Relaxed structures from a DFT study of a 3-layer stack of MoSe2 in AbA BcB AbA stacking; sites lettered from the bottom, anions in capitals

They can include metastable forms, forms that only their symmetry keeps from distorting, and reference structures, such as a clean host or a free molecule. Many lattices were held, and may come from another functional.

A free-standing sheet (3 Mo and 6 Se atoms), relaxed in optB86b-vdW:
9
Lattice="2.8502 -1.6456 0 2.8502 1.6456 0 0 0 31" pbc="T T F"
Se 0 0 7.291
Mo 1.9 0 8.969
Se 0 0 10.651
Se 1.9 0 13.82
Mo 3.8 0 15.5
Se 1.9 0 17.18
Se 0 0 20.349
Mo 1.9 0 22.031
Se 0 0 23.709
